Relaxed point defects in RbLuS2 (R-3m)

Each is one defect in a periodic cell, named by the atoms that it adds and removes. Nearby atoms may have rearranged, and its site needn't be the most stable one. Unless it was free, the lattice is the bulk crystal's, which may come from another functional.

One S vacancy (Lu12Rb12S23, charge +2), loosely relaxed in r2SCAN+rVV10:
47
Lattice="-7.9037 2.2816 -7.5972 -1.9759 -7.9856 -7.5972 -9.8796 1.1408 7.5972" pbc="T T T"
Rb -9.876 -5.698 -15.186
S -11.781 -4.604 -12.738
Lu -9.875 -3.175 -11.554
S -5.984 -5.733 -9.958
S -11.8 -2.3 -9.951
S -7.958 -2.313 -9.956
Rb -3.976 -4.588 -7.607
Rb -15.813 -4.54 -7.617
Rb -9.848 -1.111 -7.596
Rb -5.963 -1.146 -7.607
Rb -7.883 -4.552 -7.535
Rb -11.884 -4.539 -7.545
S -11.948 -0.05 -5.304
S -7.887 -6.855 -5.241
S -17.849 -3.455 -5.157
S -13.852 -3.435 -5.236
S -9.881 -3.4 -5.243
S -5.913 -3.41 -5.228
S -7.904 0.089 -5.144
Lu -10.102 1.013 -3.956
Lu -5.719 1.031 -3.956
Lu -13.78 -5.703 -3.781
Lu -9.857 -5.689 -3.803
Lu -5.921 -5.702 -3.793
Lu -15.816 -2.284 -3.783
Lu -11.894 -2.325 -3.78
Lu -7.902 -2.269 -3.794
Lu -3.949 -2.282 -3.765
Lu -13.891 1.13 -3.777
S -7.89 -4.551 -2.361
S -9.879 -1.091 -2.371
S -5.915 -1.08 -2.358
S -1.967 -1.133 -2.351
S -11.813 2.261 -2.373
S -11.846 -4.565 -2.34
S -13.851 -1.152 -2.34
S -15.808 2.294 -2.339
Rb -11.841 0.013 -0.056
Rb -9.864 -3.434 -0.02
Rb -5.959 -3.437 -0.029
Rb -3.913 0.018 0.002
Rb -7.898 -0.032 0.053
S -11.853 -2.188 2.287
S -13.755 1.101 2.292
S -9.865 1.151 2.348
S -7.927 -2.29 2.36
Lu -9.856 -1.097 3.816

Lu in place of one Rb atom (Lu13Rb11S24, charge +2), relaxed in r2SCAN+rVV10:
48
Lattice="-7.9037 2.2816 -7.5972 -1.9759 -7.9856 -7.5972 -9.8796 1.1408 7.5972" pbc="T T T"
Lu -9.871 -3.433 -11.535
S -9.882 -5.706 -10.102
S -6.014 -5.667 -10.017
S -11.859 -2.365 -10.044
S -7.916 -2.377 -10.015
Rb -15.604 -4.587 -7.582
Rb -11.826 -4.622 -7.599
Rb -7.968 -4.602 -7.61
Rb -4.028 -4.437 -7.597
Rb -9.963 -1.334 -7.613
Rb -5.855 -1.268 -7.598
S -3.803 -6.936 -5.621
S -17.92 -3.502 -5.619
S -7.909 0.165 -5.613
S -11.895 -0.025 -5.258
S -7.996 -6.86 -5.152
S -9.94 -3.493 -5.156
S -5.944 -3.432 -5.243
S -13.76 -3.463 -5.15
Lu -9.847 1.159 -3.954
Lu -5.932 1.152 -3.938
Lu -5.981 -5.703 -3.829
Lu -15.759 -2.251 -3.822
Lu -7.93 -2.326 -3.831
Lu -4.005 -2.317 -3.781
Lu -11.834 -2.231 -3.772
Lu -13.775 1.132 -3.772
Lu -13.831 -5.719 -3.666
Lu -9.912 -5.718 -3.651
S -13.816 -1.134 -2.356
S -9.826 -1.07 -2.444
S -5.998 -1.106 -2.448
S -11.768 2.293 -2.444
S -7.866 -4.542 -2.346
S -11.855 -4.746 -1.974
S -1.824 -1.055 -1.962
S -15.959 2.373 -1.981
Rb -5.93 -3.425 -0.003
Rb -9.796 -3.235 0.013
Rb -11.793 0.035 0.01
Rb -4.16 0.023 -0.014
Rb -7.937 0.055 -0.003
S -11.845 -2.189 2.416
S -7.901 -2.198 2.444
S -13.745 1.099 2.418
S -9.879 1.139 2.503
Lu -9.891 -1.136 3.931
Lu -9.875 1.141 7.566
